Relaxed point defects in SrErAgSe3 (Cmcm)

Each is one defect in a periodic cell, named by the atoms that it adds and removes. Nearby atoms may have rearranged, and its site needn't be the most stable one. Unless it was free, the lattice is the bulk crystal's, which may come from another functional.

One interstitial H atom (Ag10Er10HSe30Sr10, charge +1), loosely relaxed in r2SCAN+rVV10:
61
Lattice="0 0 10.5371 -10.342 -6.8446 0 10.342 -6.8446 0" pbc="T T T"
Er -2.078 -6.826 0.02
Er 2.08 -6.826 0.019
Se -2.069 -11.772 0.53
Se 2.073 -11.772 0.529
Se -4.136 -4.912 0.539
Se 0.002 -4.92 0.547
Se 4.14 -4.912 0.538
Sr 0.001 -10.334 2.5
Sr -4.133 -10.318 2.609
Sr 4.135 -10.32 2.609
Se -6.217 -8.053 2.632
Se 6.217 -8.054 2.632
Se -2.08 -8.039 2.646
Se 2.082 -8.04 2.646
Ag 0.001 -6.45 2.635
Ag -8.28 -6.449 2.628
Ag -4.156 -6.44 2.621
Ag 4.156 -6.441 2.62
Ag 8.279 -6.449 2.628
Sr -2.062 -3.488 2.622
Sr 2.063 -3.487 2.618
Se 0 -1.212 2.608
Se -2.062 -11.749 4.695
Se 2.062 -11.749 4.695
Se -4.183 -4.896 4.707
Se 4.182 -4.896 4.706
Se 0 -5.017 4.776
Er 0.001 -13.686 5.237
Er 2.236 -6.777 5.248
Er -6.246 -6.86 5.262
Er 6.248 -6.86 5.261
Er -2.234 -6.777 5.25
Se 0 -8.719 5.687
Se -4.15 -8.781 5.831
Se 4.155 -8.779 5.829
Se -2.05 -1.935 5.814
Se 2.056 -1.936 5.814
H 0.002 -10.171 6.049
Se 0.001 -12.425 7.869
Ag -4.133 -7.269 7.923
Ag 0.001 -7.322 7.885
Ag 4.137 -7.268 7.923
Ag -8.299 -7.222 7.887
Ag 8.302 -7.222 7.888
Se -6.19 -5.658 7.893
Se -2.053 -5.681 7.899
Se 2.056 -5.681 7.898
Se 6.193 -5.658 7.893
Sr -4.113 -3.373 7.912
Sr 0.001 -3.375 7.89
Sr 4.116 -3.373 7.915
Sr -2.152 -10.238 8.102
Sr 2.154 -10.236 8.097
Se -4.155 -8.77 10.028
Se 0 -8.766 10.003
Se 4.155 -8.77 10.026
Se -2.065 -1.927 9.964
Se 2.065 -1.926 9.964
Er 6.21 -6.85 10.531
Er -6.209 -6.85 10.532
Er 0.001 -0.019 10.509

One interstitial H atom (Ag10Er10HSe30Sr10, charge -1), loosely relaxed in r2SCAN+rVV10:
61
Lattice="0 0 10.5371 -10.342 -6.8446 0 10.342 -6.8446 0" pbc="T T T"
Er 2.07 -6.676 0.207
Se -2.028 -11.765 0.544
Se 2.07 -11.782 0.535
Se -4.174 -4.924 0.538
Se -0.212 -4.853 0.475
Se 4.349 -4.856 0.483
H 2.062 -5.645 1.868
Sr 2.071 -3.525 2.5
Sr -0.008 -10.373 2.629
Sr 4.15 -10.373 2.616
Sr -4.13 -10.341 2.648
Se -6.205 -8.061 2.626
Se -2.064 -8.066 2.623
Se 6.206 -8.069 2.628
Ag -8.274 -6.456 2.63
Ag -4.128 -6.467 2.621
Ag 0.024 -6.456 2.607
Ag 4.122 -6.461 2.61
Ag 8.266 -6.467 2.623
Sr -2.076 -3.498 2.64
Se 0.001 -1.218 2.628
Se 2.071 -8.224 2.723
Se -2.061 -11.781 4.711
Se 2.068 -11.79 4.724
Se -4.145 -4.937 4.708
Se -0.006 -4.932 4.707
Se 4.144 -4.937 4.711
Er -6.212 -6.86 5.262
Er -2.055 -6.857 5.252
Er 6.196 -6.861 5.254
Er 2.069 -6.849 5.252
Er 0.009 -0.019 5.264
Se -4.131 -8.781 5.812
Se -2.067 -1.94 5.817
Se 2.072 -1.942 5.818
Se 0 -8.774 5.854
Se 4.143 -8.773 5.857
Se 0.023 -12.465 7.895
Sr -2.051 -10.186 7.939
Ag -8.27 -7.252 7.893
Ag -4.165 -7.232 7.883
Ag 0 -7.214 7.926
Ag 4.142 -7.214 7.927
Ag 8.306 -7.229 7.883
Se -6.222 -5.62 7.893
Se -2.095 -5.639 7.858
Se 2.071 -5.624 7.948
Se 6.234 -5.637 7.866
Sr -0.011 -3.389 7.917
Sr 4.149 -3.387 7.909
Sr -4.151 -3.343 7.94
Sr 2.07 -10.138 7.999
Se -4.144 -8.761 9.963
Se 0.013 -8.725 10.024
Se 4.125 -8.725 10.028
Se -2.067 -1.913 9.966
Se 2.068 -1.938 9.981
Er -6.204 -6.853 10.524
Er -2.072 -6.839 10.518
Er 6.212 -6.834 10.52
Er 0 -0.008 10.525
